Relaxed structures: F-43m CdSe(100) on Pa-3 ZnSe2(100)

2 cells of CdSe(100) on 1 of ZnSe2(100), with [001] along [010]; the film is strained by +2.8% and +2.8% in the plane and −4.1% along its normal. The learned potential PET-MAD placed the film on the substrate, for up to three pairs of terminations. DFT then relaxed up to 6 Å on each side of the interface, with the rest of the substrate held and the rest of the film rigid, and the same atoms of each slab alone.

The interface (16 Cd, 48 Se and 16 Zn atoms), relaxed in r2SCAN+rVV10:
80
Lattice="6.2798 0 0 0 6.2798 0 0 0 60.48" pbc="T T F"
Se 5.584 0.822 7.131
Se 3.84 3.956 7.128
Zn 3.36 0.041 8.093
Zn 6.068 3.19 8.099
Se 2.442 2.524 8.418
Se 0.701 5.669 8.42
Se 5.577 2.444 10.408
Se 3.848 5.583 10.408
Zn 3.076 3.109 10.925
Zn 0.075 6.248 10.927
Se 2.453 0.691 11.71
Se 0.694 3.829 11.711
Se 5.596 0.683 13.465
Se 3.823 3.823 13.465
Zn 3.14 0 14.148
Zn 0 3.14 14.148
Se 2.457 2.457 14.831
Se 0.683 5.596 14.831
Se 5.596 2.457 16.605
Se 3.823 5.596 16.605
Zn 0 0 17.288
Zn 3.14 3.14 17.288
Se 2.457 0.683 17.971
Se 0.683 3.823 17.971
Se 5.596 0.683 19.744
Se 3.823 3.823 19.744
Zn 3.14 0 20.428
Zn 0 3.14 20.428
Se 2.457 2.457 21.111
Se 0.683 5.596 21.111
Se 5.596 2.457 22.884
Se 3.823 5.596 22.884
Zn 0 0 23.568
Zn 3.14 3.14 23.568
Se 2.457 0.683 24.251
Se 0.683 3.823 24.251
Se 5.594 0.677 26.03
Se 3.823 3.833 26
Zn 6.239 3.148 26.713
Zn 3.171 6.246 26.736
Se 2.416 2.447 27.3
Se 0.694 5.607 27.403
Se 5.546 2.465 29.197
Se 3.854 5.619 29.234
Zn 2.872 3.241 29.602
Zn 0.105 6.251 29.885
Se 2.522 0.799 30.536
Se 0.623 3.821 30.615
Cd 4.472 2.178 32.185
Se 6.245 0.49 32.721
Se 2.906 4.045 32.804
Cd 1.437 2.261 34.129
Cd 4.604 5.393 34.302
Se 2.986 0.712 35.676
Se 6.171 3.78 35.688
Cd 4.577 2.248 37.128
Cd 1.437 5.388 37.128
Se 6.146 0.678 38.593
Se 3.007 3.818 38.593
Cd 1.437 2.248 40.058
Cd 4.577 5.388 40.058
Se 3.007 0.678 41.522
Se 6.146 3.818 41.522
Cd 4.577 2.248 42.987
Cd 1.437 5.388 42.987
Se 6.146 0.678 44.452
Se 3.007 3.818 44.452
Cd 1.437 2.248 45.917
Cd 4.577 5.388 45.917
Se 3.007 0.678 47.381
Se 6.146 3.818 47.381
Cd 4.577 2.248 48.846
Cd 1.437 5.388 48.846
Se 6.156 0.67 50.307
Se 2.997 3.826 50.309
Cd 1.433 2.249 51.798
Cd 4.578 5.388 51.798
Se 3.172 0.845 53.292
Se 5.985 3.658 53.3
Cd 1.435 5.397 53.364

The strained slab of F-43m CdSe(100) alone (16 Cd and 16 Se atoms), relaxed in r2SCAN+rVV10:
32
Lattice="6.2798 0 0 0 6.2798 0 0 0 34.56" pbc="T T F"
Cd 4.564 2.245 6.907
Se 0.019 0.512 6.968
Se 2.835 3.981 6.972
Cd 1.428 2.243 8.465
Cd 4.57 5.386 8.47
Se 3.007 0.685 9.959
Se 6.13 3.807 9.958
Cd 4.569 2.244 11.417
Cd 1.429 5.384 11.417
Se 6.139 0.674 12.882
Se 2.999 3.814 12.882
Cd 1.429 2.244 14.347
Cd 4.569 5.384 14.347
Se 2.999 0.674 15.812
Se 6.139 3.814 15.812
Cd 4.569 2.244 17.276
Cd 1.429 5.384 17.276
Se 6.139 0.674 18.741
Se 2.999 3.814 18.741
Cd 1.429 2.244 20.206
Cd 4.569 5.384 20.206
Se 2.999 0.674 21.671
Se 6.139 3.814 21.671
Cd 4.569 2.244 23.136
Cd 1.429 5.384 23.136
Se 6.148 0.666 24.596
Se 2.99 3.823 24.598
Cd 1.426 2.246 26.088
Cd 4.57 5.384 26.087
Se 3.165 0.842 27.582
Se 5.978 3.655 27.59
Cd 1.428 5.394 27.653

The interface (16 Cd, 48 Se and 16 Zn atoms), relaxed in r2SCAN+rVV10:
80
Lattice="6.2798 0 0 0 6.2798 0 0 0 61.44" pbc="T T F"
Se 5.584 0.822 6.538
Se 3.84 3.956 6.535
Zn 3.36 0.041 7.5
Zn 6.068 3.19 7.505
Se 2.442 2.524 7.824
Se 0.701 5.669 7.827
Se 5.577 2.444 9.815
Se 3.848 5.583 9.815
Zn 3.076 3.109 10.332
Zn 0.075 6.248 10.334
Se 2.453 0.691 11.116
Se 0.694 3.829 11.118
Se 5.596 0.683 12.871
Se 3.823 3.823 12.871
Zn 3.14 0 13.555
Zn 0 3.14 13.555
Se 2.457 2.457 14.238
Se 0.683 5.596 14.238
Se 5.596 2.457 16.011
Se 3.823 5.596 16.011
Zn 0 0 16.695
Zn 3.14 3.14 16.695
Se 2.457 0.683 17.378
Se 0.683 3.823 17.378
Se 5.596 0.683 19.151
Se 3.823 3.823 19.151
Zn 3.14 0 19.835
Zn 0 3.14 19.835
Se 2.457 2.457 20.518
Se 0.683 5.596 20.518
Se 5.596 2.457 22.291
Se 3.823 5.596 22.291
Zn 0 0 22.974
Zn 3.14 3.14 22.974
Se 2.457 0.683 23.658
Se 0.683 3.823 23.658
Se 5.581 0.702 25.392
Se 3.82 3.835 25.448
Zn 6.251 3.102 26.131
Zn 3.169 0.05 26.151
Se 0.692 5.579 26.685
Se 2.444 2.495 26.829
Se 5.591 2.441 28.636
Se 3.791 5.635 28.588
Zn 0.058 6.258 28.967
Zn 3.197 3.122 29.306
Se 0.65 3.945 29.908
Se 2.359 0.682 29.951
Se 3.495 3.64 31.667
Cd 5.895 3.897 32.503
Cd 3.084 1.309 32.701
Se 4.486 5.897 34.064
Se 1.175 2.666 34.165
Cd 2.732 4.432 35.496
Cd 5.815 1.234 35.637
Se 4.288 2.828 37.027
Se 1.148 5.968 37.027
Cd 2.718 1.258 38.492
Cd 5.858 4.398 38.492
Se 1.148 2.828 39.956
Se 4.288 5.968 39.956
Cd 5.858 1.258 41.421
Cd 2.718 4.398 41.421
Se 4.288 2.828 42.886
Se 1.148 5.968 42.886
Cd 2.718 1.258 44.351
Cd 5.858 4.398 44.351
Se 1.148 2.828 45.815
Se 4.288 5.968 45.815
Cd 5.858 1.258 47.28
Cd 2.718 4.398 47.28
Se 4.288 2.828 48.745
Se 1.148 5.968 48.745
Cd 2.732 1.277 50.201
Cd 5.842 4.38 50.204
Se 1.154 2.832 51.69
Se 4.289 5.975 51.684
Cd 6.252 0.879 53.058
Cd 2.339 4.799 53.056
Se 1.115 5.936 54.916

The strained slab of F-43m CdSe(100) alone (16 Cd and 16 Se atoms), relaxed in r2SCAN+rVV10:
32
Lattice="6.2798 0 0 0 6.2798 0 0 0 38.4" pbc="T T F"
Se 4.291 2.824 7.173
Cd 3.102 1.657 9.028
Cd 5.461 4.012 9.027
Se 1.143 2.832 10.408
Se 4.282 5.972 10.405
Cd 5.868 1.244 11.882
Cd 2.7 4.416 11.883
Se 4.283 2.829 13.341
Se 1.143 5.969 13.341
Cd 2.713 1.26 14.806
Cd 5.853 4.399 14.806
Se 1.143 2.829 16.271
Se 4.283 5.969 16.271
Cd 5.853 1.26 17.735
Cd 2.713 4.399 17.735
Se 4.283 2.829 19.2
Se 1.143 5.969 19.2
Cd 2.713 1.26 20.665
Cd 5.853 4.399 20.665
Se 1.143 2.829 22.13
Se 4.283 5.969 22.13
Cd 5.853 1.26 23.594
Cd 2.713 4.399 23.594
Se 4.283 2.829 25.059
Se 1.143 5.969 25.059
Cd 2.727 1.279 26.515
Cd 5.837 4.382 26.518
Se 1.149 2.833 28.005
Se 4.285 5.976 27.999
Cd 6.247 0.88 29.372
Cd 2.334 4.801 29.37
Se 1.11 5.937 31.23
